Relaxed structures from a DFT study of these cases:
- a 2-atom Rh cluster on bare Ge(100), with buckled dimers (p(2×2))
- a single Rh adatom on bare Ge(100), with buckled dimers (p(2×2))
- a 3-atom Rh cluster on bare Ge(100), with buckled dimers (p(2×2))

They can include metastable forms and reference structures, such as a clean host or a free molecule. Learned potentials proposed many of the starting structures, and made any amorphous part.

A slab (Ge56H16Rh3, net moment 1 μB), relaxed in r2SCAN+rVV10 with the first 32 atoms held:
75
Lattice="11.3135 0 0 0 11.3135 0 0 0 28.2" pbc="T T F"
H 3.683 0.842 2.007
H 9.322 0.855 2
H 4.815 1.974 2.007
H 10.459 1.992 2
H 0.855 3.665 2
H 6.499 3.683 2.007
H 1.992 4.802 2
H 7.63 4.815 2.007
H 3.665 6.512 2
H 9.34 6.499 2.007
H 4.802 7.648 2
H 10.472 7.63 2.007
H 0.842 9.34 2.007
H 6.512 9.322 2
H 1.974 10.472 2.007
H 7.648 10.459 2
Ge 2.828 0 2.938
Ge 8.485 0 2.938
Ge 0 2.828 2.938
Ge 5.657 2.828 2.938
Ge 2.828 5.657 2.938
Ge 8.485 5.657 2.938
Ge 0 8.485 2.938
Ge 5.657 8.485 2.938
Ge 1.414 1.414 4.352
Ge 7.071 1.414 4.352
Ge 4.243 4.242 4.352
Ge 9.899 4.242 4.352
Ge 1.414 7.071 4.352
Ge 7.071 7.071 4.352
Ge 4.243 9.899 4.352
Ge 9.899 9.899 4.352
Ge 8.524 2.79 5.726
Ge 5.663 11.302 5.747
Ge 2.784 2.872 5.758
Ge 5.637 5.68 5.776
Ge 11.311 5.659 5.75
Ge 2.857 8.465 5.771
Ge 8.455 8.508 5.769
Ge 0.006 11.308 5.777
Ge 4.221 1.43 7.075
Ge 7.138 4.251 7.055
Ge 9.887 7.069 7.124
Ge 9.887 1.389 7.212
Ge 1.346 4.237 7.248
Ge 1.465 9.897 7.165
Ge 7.026 9.894 7.233
Ge 4.277 7.121 7.299
Ge 5.784 2.749 8.363
Ge 2.851 0.074 8.548
Ge 8.399 5.729 8.519
Ge 0.054 8.422 8.534
Ge 2.74 5.732 8.634
Ge 8.517 11.232 8.643
Ge 11.168 2.871 8.686
Ge 5.604 8.608 8.803
Ge 7.062 1.347 9.99
Ge 1.336 1.423 9.977
Ge 4.891 4.152 10.069
Ge 9.64 4.251 10.118
Ge 7.097 7.128 10.063
Ge 9.813 9.667 10.067
Ge 4.08 10.053 10.219
Ge 1.417 7.185 10.314
Ge 0.604 10.584 10.843
Rh 2.806 5.058 10.933
Ge 10.48 6.396 10.932
Ge 5.037 0.816 11.253
Rh 6.56 5.192 11.355
Ge 7.797 3.144 11.515
Ge 8.783 8.074 11.724
Ge 2.287 2.864 11.757
Ge 2.34 9.037 11.773
Rh 4.569 2.978 12.112
Ge 4.576 5.673 12.418

A slab (Ge56H16Rh3, net moment 1 μB), relaxed in r2SCAN+rVV10 with the first 32 atoms held:
75
Lattice="11.3135 0 0 0 11.3135 0 0 0 28.2" pbc="T T F"
H 3.683 0.842 2.007
H 9.322 0.855 2
H 4.815 1.974 2.007
H 10.459 1.992 2
H 0.855 3.665 2
H 6.499 3.683 2.007
H 1.992 4.802 2
H 7.63 4.815 2.007
H 3.665 6.512 2
H 9.34 6.499 2.007
H 4.802 7.648 2
H 10.472 7.63 2.007
H 0.842 9.34 2.007
H 6.512 9.322 2
H 1.974 10.472 2.007
H 7.648 10.459 2
Ge 2.828 0 2.938
Ge 8.485 0 2.938
Ge 0 2.828 2.938
Ge 5.657 2.828 2.938
Ge 2.828 5.657 2.938
Ge 8.485 5.657 2.938
Ge 0 8.485 2.938
Ge 5.657 8.485 2.938
Ge 1.414 1.414 4.352
Ge 7.071 1.414 4.352
Ge 4.243 4.242 4.352
Ge 9.899 4.242 4.352
Ge 1.414 7.071 4.352
Ge 7.071 7.071 4.352
Ge 4.243 9.899 4.352
Ge 9.899 9.899 4.352
Ge 11.277 5.694 5.744
Ge 2.858 8.471 5.745
Ge 5.739 11.233 5.724
Ge 11.29 0.021 5.779
Ge 8.506 2.802 5.772
Ge 2.792 2.851 5.761
Ge 5.629 5.686 5.76
Ge 8.465 8.509 5.794
Ge 4.289 1.347 6.978
Ge 7.069 4.261 7.096
Ge 1.427 9.875 7.101
Ge 1.313 4.272 7.191
Ge 4.269 7.125 7.247
Ge 9.89 7.102 7.191
Ge 9.875 1.392 7.285
Ge 7.105 9.903 7.32
Ge 2.858 0.022 8.426
Ge 5.709 2.714 8.387
Ge 8.409 5.686 8.549
Ge 2.732 5.734 8.562
Ge 0.068 8.495 8.572
Ge 11.178 2.933 8.706
Ge 5.615 8.548 8.78
Ge 8.537 11.29 8.832
Ge 3.74 3.525 9.577
Ge 1.844 1.866 9.683
Ge 6.951 1.476 10.112
Ge 7.139 7.117 10.12
Ge 4.006 9.931 10.139
Ge 9.54 4.17 10.165
Ge 1.399 7.096 10.214
Ge 10.128 9.862 10.217
Rh 3.423 5.512 10.941
Ge 10.468 6.319 10.894
Ge 5.847 5.161 11.149
Ge 4.851 0.692 11.309
Ge 1.034 10.774 11.344
Ge 8.926 8.106 11.712
Rh 4.744 3.081 11.768
Ge 7.747 3.222 11.776
Ge 2.529 8.734 11.78
Rh 2.539 1.315 11.869
Ge 2.519 3.684 12.322

A slab (Ge56H16Rh3), relaxed in PBEsol with the first 32 atoms held:
75
Lattice="11.3135 0 0 0 11.3135 0 0 0 28.2" pbc="T T F"
H 3.683 0.842 2.007
H 9.322 0.855 2
H 4.815 1.974 2.007
H 10.459 1.992 2
H 0.855 3.665 2
H 6.499 3.683 2.007
H 1.992 4.802 2
H 7.63 4.815 2.007
H 3.665 6.512 2
H 9.34 6.499 2.007
H 4.802 7.648 2
H 10.472 7.63 2.007
H 0.842 9.34 2.007
H 6.512 9.322 2
H 1.974 10.472 2.007
H 7.648 10.459 2
Ge 2.828 0 2.938
Ge 8.485 0 2.938
Ge 0 2.828 2.938
Ge 5.657 2.828 2.938
Ge 2.828 5.657 2.938
Ge 8.485 5.657 2.938
Ge 0 8.485 2.938
Ge 5.657 8.485 2.938
Ge 1.414 1.414 4.352
Ge 7.071 1.414 4.352
Ge 4.243 4.242 4.352
Ge 9.899 4.242 4.352
Ge 1.414 7.071 4.352
Ge 7.071 7.071 4.352
Ge 4.243 9.899 4.352
Ge 9.899 9.899 4.352
Ge 11.28 0.017 5.768
Ge 8.504 2.795 5.758
Ge 2.787 2.89 5.752
Ge 0.018 5.641 5.759
Ge 5.653 5.657 5.785
Ge 2.857 8.464 5.779
Ge 8.468 8.495 5.778
Ge 5.683 11.288 5.774
Ge 4.274 1.494 7.061
Ge 9.938 7.082 7.147
Ge 1.409 9.909 7.117
Ge 7.092 4.207 7.157
Ge 9.855 1.399 7.257
Ge 1.381 4.262 7.264
Ge 4.215 7.016 7.261
Ge 7.067 9.868 7.27
Ge 2.669 0.271 8.385
Ge 8.671 5.489 8.524
Ge 5.657 2.825 8.579
Ge 0.009 8.511 8.567
Ge 11.223 2.866 8.706
Ge 5.67 8.398 8.711
Ge 2.732 5.706 8.764
Ge 8.437 11.303 8.787
Ge 4.051 9.997 9.571
Ge 4.122 4.103 10.038
Ge 1.383 1.406 10.099
Ge 10.164 10.069 10.086
Ge 7.052 1.549 10.194
Ge 1.197 7.083 10.183
Ge 10.015 4.058 10.541
Rh 8.291 5.942 10.744
Ge 5.933 5.599 10.918
Ge 8.672 8.278 10.927
Rh 6.022 10.591 10.912
Rh 6.346 7.901 10.959
Ge 4.577 1.018 11.173
Ge 2.223 9.151 11.169
Ge 2.875 2.704 11.743
Ge 7.839 3.511 11.681
Ge 10.697 6.162 11.74
Ge 0.503 10.989 11.78
Ge 4.531 8.928 12.06

A slab (Ge56H16Rh3), relaxed in rev-vdW-DF2 with the first 32 atoms held:
75
Lattice="11.3135 0 0 0 11.3135 0 0 0 28.2" pbc="T T F"
H 3.683 0.842 2.007
H 9.322 0.855 2
H 4.815 1.974 2.007
H 10.459 1.992 2
H 0.855 3.665 2
H 6.499 3.683 2.007
H 1.992 4.802 2
H 7.63 4.815 2.007
H 3.665 6.512 2
H 9.34 6.499 2.007
H 4.802 7.648 2
H 10.472 7.63 2.007
H 0.842 9.34 2.007
H 6.512 9.322 2
H 1.974 10.472 2.007
H 7.648 10.459 2
Ge 2.828 0 2.938
Ge 8.485 0 2.938
Ge 0 2.828 2.938
Ge 5.657 2.828 2.938
Ge 2.828 5.657 2.938
Ge 8.485 5.657 2.938
Ge 0 8.485 2.938
Ge 5.657 8.485 2.938
Ge 1.414 1.414 4.352
Ge 7.071 1.414 4.352
Ge 4.243 4.242 4.352
Ge 9.899 4.242 4.352
Ge 1.414 7.071 4.352
Ge 7.071 7.071 4.352
Ge 4.243 9.899 4.352
Ge 9.899 9.899 4.352
Ge 11.284 0.013 5.795
Ge 8.497 2.804 5.79
Ge 2.793 2.883 5.785
Ge 0.012 5.647 5.787
Ge 5.657 5.656 5.818
Ge 2.859 8.467 5.813
Ge 8.465 8.495 5.812
Ge 5.686 11.28 5.806
Ge 4.272 1.479 7.127
Ge 7.084 4.205 7.233
Ge 9.927 7.077 7.213
Ge 1.406 9.908 7.18
Ge 9.861 1.403 7.296
Ge 1.382 4.264 7.305
Ge 4.23 7.026 7.32
Ge 7.064 9.861 7.335
Ge 2.683 0.248 8.496
Ge 8.669 5.481 8.64
Ge 5.657 2.804 8.676
Ge 0 8.508 8.651
Ge 8.442 0.006 8.845
Ge 11.228 2.871 8.774
Ge 2.733 5.711 8.827
Ge 5.695 8.375 8.83
Ge 4.072 9.984 9.722
Ge 4.109 4.106 10.135
Ge 1.381 1.405 10.217
Ge 10.148 10.076 10.179
Ge 7.055 1.536 10.31
Ge 1.194 7.069 10.279
Ge 10.035 4.021 10.676
Rh 8.291 5.921 10.88
Ge 5.916 5.604 11.078
Rh 6.336 7.916 11.13
Ge 8.679 8.276 11.115
Rh 5.951 10.646 11.165
Ge 2.192 9.146 11.317
Ge 4.543 1.088 11.503
Ge 2.785 2.819 11.904
Ge 7.871 3.46 11.876
Ge 10.736 6.134 11.907
Ge 0.445 11.016 11.941
Ge 4.484 8.881 12.261
